Relaxed structures from a DFT study of Fe on Ga's site at the threading mixed (a+c) dislocation in GaN (P63mc)

They can include metastable forms and reference structures, such as a clean host or a free molecule. Learned potentials proposed many of the starting structures, and made any amorphous part.

The defect in the dipole's cell (FeGa335N336, net moment 3 μB), relaxed in r2SCAN:
672
Lattice="19.2073 -19.3712 2.4399 18.9034 19.3712 -3.2153 0 0 10.3674" pbc="T T T"
N 16.954 11.996 -1.869
N 21.713 9.214 -1.77
N 20.17 11.984 -1.757
N 23.338 11.994 -1.791
N 15.478 14.845 -1.817
N 18.727 14.769 -1.662
Ga 13.677 10.167 -1.554
N 21.921 14.762 -1.638
Ga 28.061 7.435 -1.489
N 17.451 17.573 -1.451
Ga 26.457 10.157 -1.364
N 20.628 17.535 -1.437
Ga 16.894 10.119 -1.276
Ga 15.338 12.95 -1.322
Ga 24.921 7.424 -1.187
Ga 23.303 10.158 -1.174
Ga 24.94 12.913 -1.183
Ga 26.639 4.72 -1.103
Ga 18.55 7.351 -1.137
Ga 21.762 7.388 -1.078
Ga 20.116 10.133 -1.147
Ga 18.573 12.899 -1.131
Ga 21.775 12.906 -1.089
Ga 17.153 15.7 -1.007
Ga 20.342 4.613 -0.905
Ga 23.522 4.647 -0.925
Ga 20.359 15.672 -0.942
Ga 28.598 2.083 -0.775
Ga 25.464 1.91 -0.679
Ga 19.082 18.452 -0.722
Ga 35.326 0.98 -0.646
Ga 32.175 1.293 -0.63
Ga 19.145 1.822 -0.617
Ga 22.306 1.865 -0.622
Ga 30.317 -0.52 -0.498
N 32.545 4.797 -0.438
Ga 21.062 -0.928 -0.289
Ga 24.223 -0.891 -0.314
Ga 27.364 -0.811 -0.331
N 7.076 4.64 -0.284
Ga 34.138 3.795 -0.155
Ga 12.85 0.538 -0.125
N 10.351 4.575 -0.114
N 8.86 7.396 -0.065
Ga 26.215 -3.634 0.026
Ga 9.881 0.841 0.029
Ga 3.564 0.919 0.044
Ga 6.73 0.912 0.035
N 31.308 -4.391 0.114
N 10.522 10.208 0.096
Ga 29.488 -3.554 0.24
N 12.118 7.325 0.218
Ga 16.794 -3.799 0.318
Ga 5.439 3.695 0.258
Ga 8.651 3.664 0.328
N 13.714 4.41 0.402
N 29.654 4.758 0.359
N 13.722 10.181 0.419
Ga 7.208 6.469 0.45
N 28.003 7.451 0.451
Ga 11.925 3.576 0.556
Ga 10.427 6.413 0.637
N 15.33 7.283 0.591
N 26.414 10.175 0.58
N 15.375 12.968 0.646
Ga 31.273 -6.288 0.721
N 12.202 -4.772 0.725
N 16.918 10.123 0.69
Ga 15.399 -6.587 0.832
Fe 31.242 4.028 0.766
N 26.623 4.688 0.839
N 18.569 7.33 0.826
N 24.904 7.414 0.76
N 20.118 10.134 0.811
N 23.283 10.164 0.776
N 18.573 12.916 0.829
N 24.897 12.942 0.765
N 10.642 -7.438 0.886
N 17.134 4.504 0.932
Ga 29.64 6.598 0.911
N 21.767 7.373 0.877
Ga 12.081 9.206 0.864
N 21.751 12.926 0.864
N 33.479 -1.649 0.991
N 23.537 4.621 1.026
Ga 13.672 6.289 1.016
N 17.133 15.726 0.954
N 20.324 15.703 1.014
N 20.37 4.581 1.055
Ga 28.027 9.265 1.068
Ga 13.693 12.057 1.068
N 7.552 -7.392 1.239
Ga 13.845 -4.064 1.185
Ga 33.127 -3.53 1.238
N 28.623 1.992 1.17
Ga 15.276 9.175 1.188
N 19.041 18.493 1.232
Ga 12.275 -6.584 1.334
N 9.224 -4.667 1.267
N 35.353 1.034 1.314
N 32.229 1.362 1.314
N 19.172 1.779 1.343
N 22.335 1.833 1.335
N 25.494 1.873 1.279
Ga 26.516 6.531 1.336
Ga 24.883 9.248 1.35
Ga 16.933 11.982 1.347
N 30.293 -0.525 1.429
N 16.015 1.634 1.357
Ga 28.209 3.814 1.449
Ga 16.954 6.401 1.407
Ga 18.511 9.2 1.405
Ga 23.341 11.991 1.442
Ga 15.449 14.799 1.394
Ga 10.696 -9.241 1.505
N 6.159 -4.61 1.495
Ga 23.379 6.479 1.53
Ga 21.719 9.225 1.459
Ga 20.157 11.977 1.468
N 11.202 -1.985 1.563
N 24.247 -0.927 1.641
N 27.375 -0.861 1.619
Ga 15.615 3.506 1.595
Ga 20.194 6.451 1.555
Ga 18.702 14.745 1.559
Ga 21.902 14.746 1.591
N 8.057 -1.851 1.681
N 14.766 -1.365 1.706
N 17.907 -1.059 1.727
N 21.086 -0.967 1.668
Ga 35.14 -0.852 1.731
Ga 25.15 3.732 1.699
Ga 9.164 -6.505 1.781
Ga 10.829 -3.823 1.848
N 4.894 -1.833 1.756
N 12.834 0.568 1.805
Ga 18.817 3.652 1.751
Ga 22.006 3.698 1.778
N 34.1 3.882 1.791
Ga 17.428 17.535 1.773
Ga 20.6 17.512 1.79
N 23.036 -3.714 1.948
Ga 32.111 -0.566 1.87
N 19.877 -3.751 2.023
N 26.244 -3.678 1.988
N 3.591 0.942 1.999
N 6.755 0.939 1.99
N 9.896 0.882 1.981
Ga 27.146 1.021 2.001
Ga 30.344 1.488 2.002
N 23.065 -14.726 2.117
Ga 7.765 -3.709 2.133
Ga 17.674 0.828 2.109
Ga 20.809 0.909 2.086
Ga 23.97 0.948 2.056
Ga 33.85 2.019 2.107
N 19.892 -14.722 2.181
N 24.825 -11.969 2.248
N 21.624 -6.489 2.189
N 24.817 -6.461 2.172
N 29.514 -3.56 2.188
N 5.464 3.719 2.216
N 21.626 -11.981 2.264
N 23.268 -9.226 2.258
N 26.487 -9.198 2.318
N 28.058 -6.399 2.323
N 16.773 -3.882 2.255
Ga 4.629 -3.693 2.251
Ga 14.655 0.576 2.252
N 8.682 3.699 2.291
N 16.772 -14.655 2.366
N 18.469 -11.968 2.422
N 20.091 -9.247 2.355
N 18.474 -6.538 2.371
Ga 19.559 -1.885 2.443
Ga 22.721 -1.842 2.389
Ga 25.884 -1.797 2.385
Ga 29.054 -1.665 2.353
Ga 12.88 -1.403 2.407
Ga 9.705 -1.004 2.384
Ga 6.519 -0.931 2.448
N 7.231 6.488 2.41
Ga 19.602 -18.45 2.513
Ga 16.394 -2.035 2.535
Ga 3.345 -0.924 2.483
N 11.958 3.596 2.514
N 30.946 3.801 2.505
N 16.935 -9.254 2.615
N 10.463 6.431 2.604
Ga 21.469 -15.684 2.715
N 15.323 -11.932 2.741
N 31.34 -6.292 2.7
Ga 21.494 -4.624 2.691
Ga 24.671 -4.586 2.669
Ga 11.563 1.699 2.713
Ga 2.041 1.847 2.724
Ga 5.209 1.85 2.706
Ga 8.383 1.817 2.722
Ga 18.324 -15.675 2.823
Ga 23.219 -12.908 2.847
Ga 23.238 -7.373 2.843
N 15.34 -6.557 2.77
Ga 27.931 -4.496 2.796
Ga 32.617 4.722 2.82
N 29.539 6.552 2.845
N 12.117 9.198 2.837
Ga 20.056 -12.92 2.932
Ga 21.695 -10.155 2.933
Ga 24.873 -10.126 2.908
Ga 20.088 -7.411 2.949
Ga 26.443 -7.327 2.899
Ga 18.39 -4.684 2.859
Ga 7.096 4.613 2.938
Ga 28.084 -10.113 3.034
N 13.785 -9.233 3.009
N 13.726 -3.778 3.002
N 13.735 6.299 2.994
N 27.969 9.245 3.011
N 13.717 12.068 3.042
Ga 18.549 -10.163 3.112
Ga 29.679 -7.272 3.136
Ga 10.357 4.532 3.098
Ga 16.927 -12.882 3.16
N 12.202 -11.883 3.203
Ga 16.967 -7.439 3.232
N 33.116 -3.531 3.192
Ga 8.849 7.38 3.151
N 15.307 9.172 3.16
N 12.212 -6.525 3.274
Ga 15.318 -4.719 3.328
Ga 31.358 -4.423 3.35
N 26.451 6.488 3.282
N 24.852 9.232 3.297
Ga 10.488 10.195 3.308
N 16.954 11.995 3.315
Ga 15.409 -10.145 3.44
N 10.636 -9.205 3.446
N 28.08 3.74 3.379
N 16.98 6.38 3.373
Ga 12.079 7.3 3.428
N 18.525 9.195 3.367
N 21.712 9.214 3.413
N 20.17 11.984 3.426
N 23.337 11.994 3.393
N 15.479 14.842 3.366
N 15.542 3.52 3.53
N 20.182 6.426 3.512
N 23.34 6.447 3.481
N 18.728 14.768 3.521
N 21.921 14.762 3.546
Ga 13.812 -12.83 3.577
N 25.069 3.679 3.646
Ga 13.757 4.42 3.641
Ga 29.647 4.781 3.569
Ga 13.677 10.166 3.629
Ga 13.84 -7.441 3.669
N 9.103 -6.463 3.724
N 35.106 -0.814 3.682
N 18.771 3.621 3.709
N 21.949 3.654 3.732
Ga 28.04 7.459 3.702
N 20.628 17.535 3.746
N 17.452 17.571 3.732
N 10.734 -3.739 3.784
N 32.081 -0.564 3.805
Ga 15.295 7.291 3.802
Ga 26.45 10.165 3.82
Ga 12.269 -10.102 3.871
Ga 16.893 10.119 3.907
Ga 15.338 12.948 3.862
Ga 12.349 -4.726 3.97
N 20.756 0.86 4.039
N 23.909 0.894 4.012
N 27.088 0.971 3.961
N 30.294 1.376 3.955
Ga 18.549 7.351 4.046
Ga 24.913 7.426 3.997
Ga 20.115 10.133 4.037
Ga 23.3 10.159 4.01
Ga 24.938 12.916 4
Ga 10.708 -7.415 4.13
N 7.699 -3.66 4.079
N 17.624 0.788 4.058
N 33.839 2.093 4.053
Ga 17.086 4.556 4.145
Ga 26.609 4.718 4.09
Ga 21.759 7.388 4.106
Ga 18.573 12.899 4.053
Ga 21.774 12.907 4.094
N 4.579 -3.655 4.203
Ga 33.462 -1.726 4.207
N 14.618 0.549 4.185
Ga 17.154 15.699 4.177
Ga 20.359 15.672 4.242
N 22.669 -1.893 4.343
N 25.835 -1.85 4.34
N 28.976 -1.755 4.308
N 12.826 -1.327 4.343
N 9.646 -0.952 4.343
Ga 20.338 4.613 4.279
Ga 23.51 4.647 4.259
N 19.508 -1.939 4.398
N 3.296 -0.884 4.437
N 6.462 -0.885 4.403
Ga 28.589 2.09 4.408
N 19.626 -18.419 4.47
Ga 7.578 -7.39 4.479
Ga 9.253 -4.691 4.51
N 16.392 -2.113 4.485
Ga 35.334 0.975 4.54
Ga 25.461 1.909 4.504
Ga 19.082 18.451 4.462
N 21.445 -4.664 4.643
N 24.644 -4.62 4.629
Ga 32.207 1.259 4.557
Ga 15.989 1.711 4.579
Ga 19.144 1.822 4.567
Ga 22.304 1.864 4.562
N 21.485 -15.66 4.669
Ga 6.152 -4.625 4.729
Ga 30.315 -0.506 4.686
N 11.5 1.782 4.672
N 1.994 1.887 4.678
N 5.166 1.89 4.661
N 8.344 1.865 4.679
N 18.324 -15.639 4.774
N 23.229 -12.892 4.801
N 23.219 -7.388 4.798
N 18.315 -4.739 4.804
N 27.921 -4.546 4.766
Ga 11.149 -2.071 4.796
N 32.54 4.77 4.761
N 20.05 -12.902 4.882
N 21.681 -10.152 4.885
N 24.88 -10.123 4.866
N 20.045 -7.429 4.896
N 26.448 -7.343 4.863
Ga 8.025 -1.884 4.908
Ga 14.737 -1.284 4.944
Ga 17.887 -0.997 4.948
Ga 21.062 -0.928 4.895
Ga 24.223 -0.892 4.87
Ga 27.363 -0.813 4.854
N 7.077 4.64 4.9
N 28.108 -10.113 5
Ga 4.865 -1.855 4.983
Ga 34.158 3.788 5.026
N 16.902 -12.856 5.103
N 18.516 -10.161 5.057
N 29.715 -7.289 5.11
Ga 12.85 0.538 5.059
N 10.351 4.575 5.069
N 8.86 7.396 5.118
Ga 18.09 -17.504 5.229
N 16.901 -7.467 5.175
Ga 23.012 -3.68 5.175
Ga 26.215 -3.635 5.21
Ga 9.881 0.841 5.213
Ga 3.565 0.918 5.228
Ga 6.73 0.911 5.219
Ga 23.099 -14.752 5.346
N 15.202 -4.809 5.266
N 31.309 -4.392 5.297
Ga 19.864 -3.712 5.255
N 10.522 10.208 5.28
Ga 19.941 -14.756 5.414
N 15.356 -10.151 5.382
Ga 21.624 -6.463 5.421
Ga 24.801 -6.433 5.398
Ga 29.491 -3.553 5.425
Ga 5.44 3.695 5.441
N 12.118 7.325 5.402
N 13.756 -12.814 5.527
Ga 21.656 -11.992 5.496
Ga 24.836 -11.978 5.474
Ga 23.274 -9.217 5.488
Ga 26.473 -9.192 5.54
Ga 28.023 -6.378 5.541
Ga 16.794 -3.799 5.502
Ga 8.651 3.664 5.512
N 29.549 4.806 5.49
Ga 16.833 -14.702 5.602
Ga 20.118 -9.239 5.592
N 13.765 -7.474 5.61
Ga 18.497 -6.509 5.612
N 13.713 4.41 5.585
Ga 7.208 6.469 5.634
N 27.989 7.469 5.643
N 13.722 10.181 5.603
Ga 18.521 -11.987 5.66
Ga 11.925 3.576 5.74
N 12.199 -10.125 5.811
Ga 10.427 6.413 5.821
N 15.329 7.283 5.775
N 26.409 10.182 5.765
N 15.375 12.969 5.83
Ga 16.984 -9.264 5.855
Ga 31.273 -6.288 5.905
N 12.202 -4.769 5.909
Ga 31.189 4.06 5.884
N 24.896 7.417 5.942
N 16.917 10.123 5.873
N 24.895 12.945 5.949
Ga 15.399 -11.964 5.981
Ga 15.399 -6.585 6.015
N 26.603 4.689 6.032
N 18.568 7.33 6.01
Ga 12.081 9.206 6.047
N 20.117 10.134 5.995
N 23.281 10.166 5.96
N 18.573 12.917 6.013
N 21.751 12.927 6.048
N 10.64 -7.432 6.069
N 17.133 4.504 6.116
Ga 29.615 6.607 6.104
N 21.764 7.374 6.06
N 17.133 15.727 6.138
N 33.481 -1.656 6.17
N 20.367 4.581 6.239
N 23.528 4.622 6.211
Ga 13.672 6.289 6.2
N 20.324 15.703 6.198
Ga 13.844 -9.264 6.253
Ga 28.021 9.276 6.258
Ga 13.693 12.057 6.252
N 7.55 -7.387 6.422
Ga 13.845 -4.061 6.369
Ga 33.129 -3.535 6.422
N 28.641 2.019 6.359
Ga 15.276 9.175 6.371
N 19.042 18.493 6.416
Ga 12.269 -11.916 6.451
Ga 12.275 -6.581 6.518
N 9.224 -4.664 6.45
N 35.353 1.028 6.498
N 32.234 1.332 6.491
N 16.015 1.634 6.54
N 19.172 1.779 6.526
N 22.336 1.833 6.519
N 25.497 1.874 6.462
Ga 26.505 6.535 6.52
Ga 24.88 9.25 6.534
Ga 16.933 11.982 6.531
N 30.294 -0.537 6.61
Ga 28.208 3.847 6.639
Ga 16.953 6.401 6.59
Ga 18.51 9.2 6.589
Ga 21.718 9.226 6.643
Ga 23.34 11.992 6.626
Ga 15.448 14.801 6.578
Ga 10.69 -9.233 6.688
N 6.158 -4.608 6.678
N 11.201 -1.984 6.747
Ga 20.192 6.451 6.738
Ga 23.375 6.48 6.715
Ga 20.157 11.977 6.652
Ga 18.702 14.745 6.742
N 24.248 -0.926 6.825
N 27.378 -0.856 6.804
Ga 15.615 3.506 6.779
Ga 21.902 14.746 6.775
N 4.894 -1.833 6.939
N 8.056 -1.85 6.865
N 14.765 -1.366 6.89
N 17.907 -1.059 6.91
N 21.086 -0.967 6.852
Ga 35.14 -0.855 6.914
Ga 18.816 3.651 6.935
Ga 25.141 3.732 6.884
Ga 9.162 -6.502 6.965
Ga 10.829 -3.822 7.032
N 12.834 0.568 6.988
Ga 22.002 3.697 6.963
N 34.145 3.867 6.957
Ga 17.428 17.536 6.956
Ga 20.6 17.513 6.973
N 23.036 -3.714 7.132
Ga 32.113 -0.584 7.06
N 18.042 -17.457 7.183
N 19.877 -3.752 7.207
N 26.244 -3.675 7.172
N 3.591 0.942 7.183
N 6.755 0.939 7.174
N 9.896 0.882 7.165
Ga 23.973 0.948 7.24
Ga 27.156 1.03 7.181
Ga 30.354 1.46 7.203
N 23.065 -14.726 7.3
Ga 7.764 -3.708 7.316
Ga 17.674 0.827 7.293
Ga 20.81 0.908 7.269
Ga 33.843 2.016 7.29
N 19.895 -14.721 7.364
N 21.627 -11.981 7.447
N 24.826 -11.969 7.432
N 23.268 -9.226 7.442
N 21.624 -6.488 7.372
N 24.818 -6.46 7.355
N 16.773 -3.883 7.439
Ga 4.628 -3.692 7.435
N 29.514 -3.563 7.371
Ga 14.655 0.576 7.436
N 5.466 3.719 7.399
N 16.776 -14.653 7.544
N 20.092 -9.247 7.539
N 26.487 -9.198 7.502
N 28.058 -6.4 7.506
Ga 29.052 -1.669 7.54
N 8.683 3.699 7.475
N 18.471 -11.968 7.605
N 18.474 -6.538 7.555
Ga 19.559 -1.886 7.627
Ga 22.721 -1.842 7.573
Ga 25.886 -1.793 7.568
Ga 12.88 -1.401 7.59
Ga 9.704 -1.003 7.568
Ga 6.518 -0.931 7.631
N 7.231 6.488 7.594
Ga 19.604 -18.451 7.698
Ga 16.394 -2.036 7.719
Ga 3.345 -0.924 7.667
N 11.958 3.596 7.698
N 31.099 3.727 7.694
N 16.935 -9.256 7.798
N 10.463 6.431 7.788
Ga 21.47 -15.684 7.898
N 15.331 -11.935 7.924
N 31.341 -6.292 7.884
Ga 21.495 -4.624 7.875
Ga 24.672 -4.585 7.853
Ga 11.563 1.699 7.897
Ga 2.041 1.847 7.908
Ga 8.383 1.818 7.906
Ga 5.21 1.85 7.889
Ga 18.329 -15.674 8.004
Ga 23.22 -12.909 8.031
Ga 23.238 -7.372 8.027
N 15.34 -6.559 7.954
Ga 18.39 -4.684 8.042
Ga 27.93 -4.497 7.98
Ga 32.696 4.69 8.021
N 29.567 6.507 8.046
N 12.117 9.198 8.02
Ga 20.058 -12.92 8.116
Ga 21.695 -10.155 8.117
Ga 24.874 -10.126 8.092
Ga 20.089 -7.411 8.133
Ga 26.443 -7.327 8.083
Ga 7.097 4.614 8.121
Ga 28.084 -10.113 8.217
N 13.785 -9.238 8.193
N 13.727 -3.779 8.187
N 13.736 6.299 8.178
N 27.977 9.232 8.198
N 13.717 12.068 8.226
Ga 16.934 -12.885 8.347
Ga 18.55 -10.163 8.295
Ga 29.679 -7.272 8.32
Ga 10.358 4.532 8.282
Ga 8.849 7.38 8.335
N 15.307 9.172 8.344
N 12.196 -11.891 8.389
Ga 16.968 -7.44 8.416
N 33.115 -3.53 8.376
N 12.213 -6.526 8.457
Ga 15.318 -4.721 8.512
Ga 31.36 -4.423 8.535
N 26.457 6.488 8.462
N 24.855 9.23 8.481
Ga 10.489 10.195 8.492
Ga 15.412 -10.144 8.626
N 10.636 -9.205 8.629
N 28.149 3.77 8.589
N 16.981 6.38 8.557
Ga 12.079 7.3 8.611
N 18.526 9.195 8.551
N 15.543 3.52 8.714
Ga 29.794 4.706 8.744
N 20.184 6.427 8.696
N 23.345 6.447 8.666
Ga 13.825 -12.806 8.755
N 25.09 3.682 8.831
Ga 13.758 4.42 8.825
Ga 13.84 -7.443 8.853
N 9.104 -6.463 8.908
N 35.108 -0.813 8.866
N 18.774 3.621 8.893
N 21.957 3.656 8.918
N 10.735 -3.739 8.968
N 32.084 -0.56 8.994
Ga 15.296 7.291 8.985
Ga 12.267 -10.104 9.056
N 27.088 0.977 9.139
N 30.272 1.33 9.133
Ga 12.35 -4.727 9.154
N 17.625 0.788 9.242
N 20.757 0.86 9.222
N 23.91 0.896 9.195
N 33.831 2.093 9.238
Ga 10.708 -7.414 9.314
N 7.699 -3.66 9.263
Ga 17.088 4.556 9.329
N 4.579 -3.654 9.387
Ga 33.464 -1.719 9.395
N 14.618 0.549 9.369
N 22.669 -1.892 9.527
N 25.835 -1.848 9.523
N 28.973 -1.766 9.496
N 12.826 -1.327 9.526
N 9.646 -0.952 9.527
N 19.508 -1.939 9.582
N 3.296 -0.883 9.621
N 6.462 -0.885 9.587
N 19.627 -18.421 9.654
Ga 7.576 -7.386 9.664
Ga 9.253 -4.69 9.694
N 16.392 -2.113 9.669
N 21.445 -4.664 9.827
N 24.644 -4.62 9.812
Ga 15.99 1.711 9.763
N 5.166 1.89 9.844
N 21.49 -15.661 9.852
Ga 6.152 -4.623 9.914
N 11.5 1.782 9.856
N 1.993 1.887 9.861
N 8.344 1.865 9.862
N 18.34 -15.642 9.954
N 23.23 -12.892 9.985
N 23.219 -7.387 9.981
N 26.447 -7.344 10.047
N 18.315 -4.74 9.987
N 27.919 -4.549 9.95
Ga 11.149 -2.071 9.98
N 20.053 -12.902 10.065
N 21.682 -10.151 10.068
N 24.88 -10.123 10.05
N 20.045 -7.429 10.08
Ga 8.025 -1.883 10.091
Ga 14.737 -1.284 10.127
Ga 17.887 -0.997 10.132
N 18.517 -10.161 10.24
N 28.108 -10.113 10.183
Ga 4.865 -1.854 10.167
N 16.908 -12.86 10.289
N 29.715 -7.289 10.294
Ga 18.089 -17.506 10.412
N 16.901 -7.469 10.359
N 15.202 -4.811 10.45
Ga 19.864 -3.712 10.439
Ga 23.012 -3.679 10.359
Ga 23.102 -14.752 10.53
Ga 19.948 -14.757 10.599
N 15.358 -10.157 10.566
Ga 21.624 -6.463 10.605
Ga 24.801 -6.433 10.581
N 13.764 -12.838 10.688
Ga 21.658 -11.992 10.68
Ga 24.836 -11.978 10.658
Ga 23.275 -9.216 10.672
Ga 26.473 -9.192 10.724
Ga 28.022 -6.379 10.725
Ga 16.854 -14.708 10.788
Ga 18.523 -11.987 10.845
Ga 20.119 -9.239 10.776
N 13.765 -7.478 10.793
Ga 18.496 -6.51 10.796
N 12.204 -10.137 10.994
Ga 16.984 -9.266 11.04
Ga 15.398 -11.972 11.166
Ga 13.845 -9.268 11.437
Ga 12.285 -11.933 11.632
N 18.039 -17.456 12.366
